Relaxed surfaces of HoGa3 (Pm-3m)

Miller indices refer to the conventional cell with roughly a = 4.2 Å. A slab's termination, or an adsorbate's site, needn't be the most stable one. Unless it was free, the lattice is the bulk crystal's, which may come from another functional.

A (111) slab (18 Ga and 6 Ho atoms), relaxed in r2SCAN:
24
Lattice="5.9628 0 0 2.9814 5.164 0 0 0 27.5116" pbc="T T F"
Ga 2.981 0.108 7.551
Ga 1.584 2.528 7.551
Ga 4.378 2.528 7.551
Ho 0 0 7.741
Ga 1.536 0.887 10.061
Ga 4.427 0.887 10.061
Ga 2.981 3.39 10.061
Ho 5.963 3.443 10.105
Ga 5.963 1.716 12.523
Ga 4.467 4.306 12.523
Ga 7.458 4.306 12.523
Ho 2.981 1.721 12.551
Ho 0 0 14.961
Ga 2.981 0.005 14.989
Ga 1.495 2.579 14.989
Ga 4.467 2.579 14.989
Ho 5.963 3.443 17.406
Ga 1.445 0.834 17.451
Ga 4.518 0.834 17.451
Ga 2.981 3.495 17.451
Ho 2.981 1.721 19.771
Ga 5.963 1.613 19.961
Ga 4.378 4.357 19.961
Ga 7.547 4.357 19.961

A (211) slab (21 Ga and 7 Ho atoms), relaxed in r2SCAN:
28
Lattice="5.9628 0 0 0 7.3029 0 0 0 27.3892" pbc="T T F"
Ga 2.874 2.459 8.461
Ga 5.855 6.358 8.544
Ho 5.855 2.118 8.577
Ga 1.571 4.574 9.206
Ga 4.176 4.574 9.206
Ho 2.874 7.185 10.128
Ga 5.855 0.28 10.799
Ga 1.484 2.451 11.038
Ga 4.264 2.451 11.038
Ga 2.874 4.842 11.895
Ho 5.855 4.859 11.894
Ga 1.48 7.229 12.904
Ga 4.268 7.229 12.904
Ho 2.874 2.434 13.695
Ga 5.855 2.434 13.695
Ga 1.48 4.943 14.485
Ga 4.268 4.943 14.485
Ga 2.874 0.026 15.494
Ho 5.855 0.01 15.495
Ga 1.484 2.418 16.352
Ga 4.264 2.418 16.351
Ga 5.855 4.589 16.59
Ho 2.874 4.986 17.262
Ga 1.571 0.295 18.183
Ga 4.176 0.295 18.183
Ho 5.855 2.751 18.813
Ga 5.855 5.813 18.845
Ga 2.874 2.409 18.929

A (221) slab (24 Ga and 8 Ho atoms), relaxed in r2SCAN:
32
Lattice="5.9628 0 0 2.9814 8.9442 0 0 0 26.5836" pbc="T T F"
Ga 2.885 7.08 7.822
Ho 5.871 7.949 8.462
Ga 5.863 0.667 8.811
Ga 4.503 5.407 9.024
Ga 7.238 5.408 9.032
Ga 5.871 3.23 9.41
Ho 2.89 2.932 9.787
Ga 1.609 0.385 10.722
Ga 4.163 0.386 10.725
Ga 5.868 6.863 11.178
Ho 2.887 6.967 11.174
Ga 4.408 4.5 11.82
Ga 7.327 4.5 11.816
Ho 5.867 2.023 12.529
Ga 2.887 2.027 12.637
Ga 4.378 8.448 13.292
Ga 7.36 8.446 13.291
Ga 2.888 5.924 13.946
Ho 5.87 5.927 14.054
Ga 1.37 3.45 14.76
Ga 4.413 3.451 14.771
Ho 2.89 0.983 15.41
Ga 5.872 1.087 15.405
Ga 4.168 7.563 15.864
Ga 7.577 7.567 15.857
Ho 2.885 5.018 16.797
Ga 5.865 4.72 17.173
Ga 1.271 2.543 17.553
Ga 4.499 2.543 17.558
Ga 5.875 7.283 17.773
Ho 5.867 0.002 18.122
Ga 2.883 0.871 18.762

A (210) slab (42 Ga and 14 Ho atoms), relaxed in r2SCAN:
56
Lattice="8.4327 0 0 0 9.4281 0 0 0 28.5393" pbc="T T F"
Ho 0.075 0.178 7.943
Ga 1.714 2.876 8.531
Ga 6.869 2.876 8.531
Ga 4.292 2.496 8.601
Ga 2.19 7.578 8.652
Ga 6.393 7.578 8.652
Ho 0.075 5.511 9.423
Ho 4.291 5.487 9.423
Ga 2.365 0.585 9.599
Ga 6.218 0.585 9.599
Ga 4.291 8.34 10.27
Ga 0.075 8.337 10.493
Ga 2.186 3.924 10.85
Ga 6.396 3.924 10.849
Ga 2.176 6.593 11.349
Ga 6.406 6.592 11.349
Ho 0.075 1.821 11.351
Ho 4.291 1.828 11.507
Ga 0.074 4.71 12.359
Ga 4.291 4.738 12.36
Ga 2.175 9.411 12.398
Ga 6.407 9.411 12.397
Ga 2.155 2.784 13.345
Ga 6.427 2.784 13.345
Ho 4.291 7.522 13.314
Ho 0.075 7.523 13.35
Ga 0.075 0.971 14.233
Ga 4.291 0.915 14.306
Ga 2.183 5.657 14.269
Ga 6.399 5.657 14.27
Ho 0.075 3.792 15.226
Ho 4.291 3.791 15.189
Ga 2.211 8.53 15.195
Ga 6.371 8.53 15.194
Ga 2.191 1.903 16.142
Ga 6.391 1.903 16.142
Ga 0.075 6.576 16.179
Ga 4.291 6.603 16.181
Ho 0.075 0.057 17.032
Ho 4.291 0.065 17.188
Ga 2.19 4.721 17.19
Ga 6.393 4.721 17.19
Ga 2.179 7.39 17.69
Ga 6.403 7.39 17.69
Ga 4.291 2.977 18.047
Ga 0.075 2.973 18.27
Ga 2.001 1.3 18.941
Ga 6.581 1.301 18.94
Ho 0.075 5.827 19.116
Ho 4.291 5.802 19.116
Ga 2.176 3.736 19.887
Ga 6.406 3.736 19.887
Ga 0.075 8.817 19.938
Ga 2.653 8.438 20.009
Ga 5.931 8.438 20.008
Ho 4.291 1.708 20.596
